Relaxed structures: Fm-3m NdTe(100) on Fm-3m TaN(100)

1 cell of NdTe(100) on 2 of TaN(100), with [01-1] along [001]; the film is strained by −2.1% and −2.1% in the plane and +0.6% along its normal. The learned potential PET-MAD placed the film on the substrate, for up to three pairs of terminations. DFT then relaxed up to 6 Å on each side of the interface, with the rest of the substrate held and the rest of the film rigid, and the same atoms of each slab alone.

The interface (12 N, 4 Nd, 12 Ta and 4 Te atoms), relaxed in r2SCAN+rVV10:
32
Lattice="3.1032 3.1032 0 -3.1032 3.1032 0 0 0 38.4" pbc="T T F"
N -0.277 3.003 6.769
N 2.826 3.003 6.769
Ta 1.272 1.448 7.13
Ta 1.272 4.551 7.13
Ta -0.238 3.025 9.056
Ta 2.865 3.025 9.056
N 1.314 1.476 9.307
N 1.314 4.58 9.307
N -0.301 3.011 11.31
N 2.802 3.011 11.31
Ta 1.259 1.462 11.522
Ta 1.259 4.565 11.522
Ta 0.001 3.055 13.48
Ta -0.003 6.185 13.484
N 1.539 4.617 13.744
N -1.561 4.614 13.81
N -0.076 3.015 15.77
N 3.035 3.082 15.768
Ta 1.443 4.595 15.932
Ta -1.599 4.605 16.021
Ta -0.057 3.088 17.918
Ta -0.046 6.155 17.916
N 1.514 4.617 18.134
N 1.489 1.522 18.371
Nd 1.402 1.542 20.829
Te 1.396 4.649 21.306
Te 1.362 1.563 24.329
Nd 1.36 4.667 24.445
Te 1.365 4.662 27.481
Nd 1.364 1.559 27.717
Nd 1.358 4.67 30.587
Te 1.359 1.566 31.114

The strained slab of Fm-3m NdTe(100) alone (4 Nd and 4 Te atoms), relaxed in r2SCAN+rVV10:
8
Lattice="3.1032 3.1032 0 -3.1032 3.1032 0 0 0 24" pbc="T T F"
Te 1.313 4.562 6.804
Nd 1.312 1.459 7.533
Nd 1.312 4.561 10.038
Te 1.312 1.458 10.631
Te 1.311 4.558 13.526
Nd 1.31 1.455 13.763
Nd 1.304 4.566 16.633
Te 1.305 1.462 17.16
